Relaxed structures: Fm-3m NiSi2(111) on P-4m2 InGaAs2(100) [zincblende (110)]

10 cells of NiSi2(111) on 5 of InGaAs2(100), with [21-3] along [02-1]; the film is strained by +2.9% and −4.9% in the plane and +1.1% along its normal. The learned potential PET-MAD placed the film on the substrate, for up to three pairs of terminations. DFT then relaxed up to 6 Å on each side of the interface, with the rest of the substrate held and the rest of the film rigid, and the same atoms of each slab alone.

The strained slab of Fm-3m NiSi2(111) alone (40 Ni and 80 Si atoms), relaxed in r2SCAN+rVV10:
120
Lattice="-8.2574 5.929 0 -4.1287 -11.8581 0 0 0 24" pbc="T T F"
Si -5.055 -9.476 6.628
Si -8.771 -8.29 6.628
Si -5.881 -5.919 6.628
Si -9.597 -4.733 6.628
Si -2.991 -3.547 6.628
Si -6.707 -2.361 6.628
Si -10.423 -1.175 6.628
Si -3.817 0.01 6.628
Si -7.533 1.196 6.628
Si -8.358 4.754 6.628
Ni -6.596 -7.917 7.351
Ni -10.312 -6.731 7.351
Ni -3.706 -5.545 7.351
Ni -7.422 -4.359 7.351
Ni -11.138 -3.174 7.351
Ni -4.532 -1.988 7.351
Ni -8.248 -0.802 7.351
Ni -1.642 0.384 7.351
Ni -5.358 1.569 7.351
Ni -9.074 2.755 7.351
Si -4.424 -7.555 8.082
Si -8.14 -6.369 8.082
Si -11.856 -5.183 8.082
Si -5.25 -3.998 8.082
Si -8.966 -2.812 8.082
Si -2.36 -1.626 8.082
Si -6.076 -0.44 8.082
Si -9.792 0.745 8.082
Si -3.186 1.931 8.082
Si -6.902 3.117 8.082
Si -6.601 -7.927 9.638
Si -10.316 -6.742 9.638
Si -3.71 -5.556 9.638
Si -7.426 -4.37 9.638
Si -11.142 -3.184 9.638
Si -4.536 -1.998 9.638
Si -8.252 -0.813 9.638
Si -1.646 0.373 9.638
Si -5.362 1.559 9.638
Si -9.078 2.745 9.638
Ni -4.431 -7.564 10.435
Ni -8.147 -6.378 10.435
Ni -11.863 -5.192 10.435
Ni -5.256 -4.006 10.435
Ni -8.972 -2.821 10.435
Ni -2.366 -1.635 10.435
Ni -6.082 -0.449 10.435
Ni -9.798 0.737 10.435
Ni -3.192 1.923 10.435
Ni -6.908 3.108 10.435
Si -5.153 -9.575 11.23
Si -8.869 -8.389 11.23
Si -5.979 -6.018 11.23
Si -9.695 -4.832 11.23
Si -3.089 -3.646 11.23
Si -6.805 -2.46 11.23
Si -10.521 -1.274 11.23
Si -3.915 -0.088 11.23
Si -7.63 1.097 11.23
Si -8.456 4.655 11.23
Si -4.448 -7.584 12.764
Si -8.164 -6.398 12.764
Si -11.88 -5.213 12.764
Si -5.274 -4.027 12.764
Si -8.99 -2.841 12.764
Si -2.384 -1.655 12.764
Si -6.1 -0.469 12.764
Si -9.816 0.716 12.764
Si -3.21 1.902 12.764
Si -6.925 3.088 12.764
Ni -5.172 -9.595 13.544
Ni -8.888 -8.41 13.544
Ni -5.998 -6.038 13.544
Ni -9.714 -4.852 13.544
Ni -3.108 -3.667 13.544
Ni -6.824 -2.481 13.544
Ni -10.539 -1.295 13.544
Ni -3.934 -0.109 13.544
Ni -7.649 1.077 13.544
Ni -8.475 4.634 13.544
Si -6.715 -8.044 14.363
Si -10.431 -6.859 14.363
Si -3.825 -5.673 14.363
Si -7.541 -4.487 14.363
Si -11.257 -3.301 14.363
Si -4.651 -2.115 14.363
Si -8.367 -0.929 14.363
Si -1.761 0.256 14.363
Si -5.477 1.442 14.363
Si -9.193 2.628 14.363
Si -5.156 -9.577 15.904
Si -8.872 -8.391 15.904
Si -5.982 -6.019 15.904
Si -9.698 -4.834 15.904
Si -3.092 -3.648 15.904
Si -6.808 -2.462 15.904
Si -10.523 -1.276 15.904
Si -3.917 -0.09 15.904
Si -7.633 1.095 15.904
Si -8.459 4.653 15.904
Ni -6.705 -8.032 16.653
Ni -10.421 -6.846 16.653
Ni -3.815 -5.66 16.653
Ni -7.531 -4.474 16.653
Ni -11.247 -3.288 16.653
Ni -4.641 -2.103 16.653
Ni -8.357 -0.917 16.653
Ni -1.751 0.269 16.653
Ni -5.466 1.455 16.653
Ni -9.182 2.641 16.653
Si -4.539 -7.664 17.434
Si -8.255 -6.478 17.434
Si -11.971 -5.292 17.434
Si -5.365 -4.107 17.434
Si -9.081 -2.921 17.434
Si -2.475 -1.735 17.434
Si -6.19 -0.549 17.434
Si -9.906 0.637 17.434
Si -3.3 1.822 17.434
Si -7.016 3.008 17.434

The interface (60 As, 30 Ga, 30 In, 40 Ni and 80 Si atoms), relaxed in r2SCAN+rVV10:
240
Lattice="-8.2574 5.929 0 -4.1287 -11.8581 0 0 0 50.4" pbc="T T F"
As -4.133 -10.386 7.151
As -8.261 -4.457 7.151
As -4.133 -4.457 7.151
As -8.261 1.472 7.151
As -4.133 1.472 7.151
Ga -6.197 -9.287 7.92
Ga -10.325 -3.358 7.92
Ga -6.197 -3.358 7.92
Ga -2.068 -3.358 7.92
Ga -6.197 2.571 7.92
In -4.128 -11.829 9.386
In -8.256 -5.9 9.386
In -4.128 -5.9 9.386
In -8.256 0.029 9.386
In -4.128 0.029 9.386
As -6.194 -7.513 9.581
As -10.323 -1.583 9.581
As -6.194 -1.583 9.581
As -2.065 -1.583 9.581
As -6.194 4.346 9.581
As -4.127 -10.293 11.557
Ga -6.191 -8.914 11.622
As -8.255 -4.364 11.557
As -4.127 -4.364 11.557
Ga -10.32 -2.985 11.622
Ga -6.191 -2.985 11.622
Ga -2.063 -2.985 11.622
As -8.255 1.565 11.557
As -4.127 1.565 11.557
Ga -6.191 2.944 11.622
As -6.193 -7.531 13.658
In -8.257 -5.929 13.658
In -4.129 -5.929 13.658
As -10.322 -1.602 13.658
As -6.193 -1.602 13.658
As -2.064 -1.602 13.658
In -8.257 0 13.658
In -4.129 0 13.658
In 0 0 13.658
As -6.193 4.327 13.658
As -4.129 -10.256 15.722
Ga -6.193 -8.893 15.722
As -8.257 -4.327 15.722
As -4.129 -4.327 15.722
Ga -10.322 -2.964 15.722
Ga -6.193 -2.965 15.722
Ga -2.064 -2.965 15.722
As -8.257 1.602 15.722
As -4.129 1.602 15.722
Ga -6.193 2.965 15.722
As -6.193 -7.531 17.787
In -8.257 -5.929 17.787
In -4.129 -5.929 17.787
As -10.322 -1.602 17.787
As -6.193 -1.602 17.787
As -2.064 -1.602 17.787
In -8.257 0 17.787
In -4.129 0 17.787
In 0 0 17.787
As -6.193 4.327 17.787
As -4.129 -10.256 19.851
Ga -6.193 -8.893 19.851
As -8.257 -4.327 19.851
As -4.129 -4.327 19.851
Ga -10.322 -2.964 19.851
Ga -6.193 -2.965 19.851
Ga -2.064 -2.965 19.851
As -8.257 1.602 19.851
As -4.129 1.602 19.851
Ga -6.193 2.965 19.851
As -6.193 -7.531 21.915
In -8.257 -5.929 21.915
In -4.129 -5.929 21.915
As -10.322 -1.602 21.915
As -6.193 -1.602 21.915
As -2.064 -1.602 21.915
In -8.257 0 21.915
In -4.129 0 21.915
In 0 0 21.915
As -6.193 4.327 21.915
As -4.129 -10.256 23.979
Ga -6.193 -8.893 23.979
As -8.257 -4.327 23.979
As -4.129 -4.327 23.979
Ga -10.322 -2.964 23.979
Ga -6.193 -2.965 23.979
Ga -2.064 -2.965 23.979
As -8.257 1.602 23.979
As -4.129 1.602 23.979
Ga -6.193 2.965 23.979
As -6.196 -7.516 26.036
In -8.289 -5.98 25.985
In -4.078 -5.976 26.043
As -10.242 -1.583 25.997
In -0.019 -0.009 26.015
As -6.236 4.324 26.002
As -6.176 -1.624 26.055
As -2.073 -1.597 26.061
In -8.216 0.038 26.097
In -4.134 0.035 26.11
As -4.083 -10.102 27.921
Ga -6.179 -3.165 27.987
Ga -10.209 -2.973 28.013
Ga -6.188 -8.859 28.118
As -8.255 -4.469 28.086
As -4.037 -4.376 28.131
Ga -6.311 2.993 28.059
Ga -2.045 -2.898 28.179
As -8.268 1.57 28.244
As -4.223 1.714 28.154
As -2.124 -1.124 29.987
As -6.481 4.432 30.035
In -4.126 -11.402 30.111
In -8.314 -6.131 30.105
As -6.157 -2.021 30.081
As -10.163 -1.593 30.073
In -4.491 0.003 30.128
As -6.333 -7.866 30.419
In -8.042 -0.045 30.356
In -3.452 -5.334 30.47
Si -5.627 -3.036 32.234
Si -7.45 -9.075 32.32
Si -4.851 -6.847 32.254
Si -1.739 -4.289 32.26
Si -9.367 -1.987 32.321
Si -2.469 -0.853 32.349
Si -3.862 -10.251 32.415
Si -6.17 0.487 32.372
Si -7.012 3.979 32.358
Si -8.435 -5.418 32.538
Ni -4.051 -4.691 32.976
Ni -8.433 0.035 33.056
Ni -3.244 -8.229 33.246
Ni -7.739 -3.408 33.222
Ni -0.945 -2.395 33.21
Ni -4.693 -1.15 33.175
Ni -1.903 1.181 33.22
Ni -5.502 2.428 33.209
Ni -6.896 -7.042 33.314
Ni -10.581 -5.861 33.314
Si -2.401 -6.197 33.814
Si -6.179 -5 33.829
Si -3.156 -2.738 33.795
Si -5.373 -8.637 33.928
Si -9.032 -7.399 33.915
Si -9.908 -3.818 33.907
Si -6.863 -1.456 33.868
Si -0.339 -0.333 33.895
Si -4.017 0.864 33.947
Si -7.665 2.035 33.879
Si -3.959 -4.669 35.323
Si -0.998 -2.304 35.45
Si -4.727 -1.096 35.444
Si -8.45 0.087 35.384
Si -3.132 -8.196 35.477
Si -6.826 -7.015 35.526
Si -10.535 -5.835 35.53
Si -7.655 -3.439 35.463
Si -1.864 1.252 35.47
Si -5.534 2.452 35.466
Ni -2.369 -6.173 36.209
Ni -6.09 -4.999 36.246
Ni -3.192 -2.677 36.193
Ni -6.905 -1.441 36.245
Ni -7.709 2.075 36.248
Ni -5.29 -8.584 36.285
Ni -8.991 -7.389 36.291
Ni -9.818 -3.81 36.279
Ni -0.323 -0.286 36.284
Ni -4.026 0.9 36.303
Si -3.726 -10.12 37.041
Si -4.54 -6.545 37.014
Si -8.26 -5.359 37.026
Si -1.634 -4.189 37.035
Si -5.357 -2.998 37.024
Si -9.079 -1.79 37.02
Si -2.482 -0.665 37.03
Si -7.026 4.098 37.04
Si -7.443 -8.938 37.054
Si -6.183 0.547 37.053
Si -5.236 -8.535 38.576
Si -8.952 -7.349 38.576
Si -2.346 -6.163 38.576
Si -6.062 -4.977 38.576
Si -9.778 -3.791 38.576
Si -3.172 -2.606 38.576
Si -6.888 -1.42 38.576
Si -0.282 -0.234 38.576
Si -3.998 0.952 38.576
Si -7.713 2.138 38.576
Ni -3.686 -10.081 39.355
Ni -7.402 -8.895 39.355
Ni -4.512 -6.523 39.355
Ni -8.228 -5.338 39.355
Ni -1.622 -4.152 39.355
Ni -5.338 -2.966 39.355
Ni -9.054 -1.78 39.355
Ni -2.448 -0.594 39.355
Ni -6.164 0.592 39.355
Ni -6.989 4.149 39.355
Si -5.859 -10.446 40.175
Si -2.969 -8.075 40.175
Si -6.685 -6.889 40.175
Si -10.401 -5.703 40.175
Si -3.795 -4.517 40.175
Si -7.511 -3.331 40.175
Si -0.905 -2.146 40.175
Si -4.62 -0.96 40.175
Si -8.336 0.226 40.175
Si -5.446 2.598 40.175
Si -3.702 -10.1 41.715
Si -7.418 -8.914 41.715
Si -4.528 -6.542 41.715
Si -8.244 -5.356 41.715
Si -1.638 -4.17 41.715
Si -5.354 -2.985 41.715
Si -9.07 -1.799 41.715
Si -2.464 -0.613 41.715
Si -6.18 0.573 41.715
Si -7.005 4.13 41.715
Ni -5.869 -10.459 42.465
Ni -2.979 -8.087 42.465
Ni -6.695 -6.902 42.465
Ni -10.411 -5.716 42.465
Ni -3.805 -4.53 42.465
Ni -7.521 -3.344 42.465
Ni -0.915 -2.158 42.465
Ni -4.631 -0.972 42.465
Ni -8.347 0.213 42.465
Ni -5.457 2.585 42.465
Si -5.145 -8.455 43.245
Si -8.861 -7.269 43.245
Si -2.255 -6.083 43.245
Si -5.971 -4.897 43.245
Si -9.687 -3.712 43.245
Si -3.081 -2.526 43.245
Si -6.797 -1.34 43.245
Si -0.191 -0.154 43.245
Si -3.907 1.032 43.245
Si -7.623 2.217 43.245
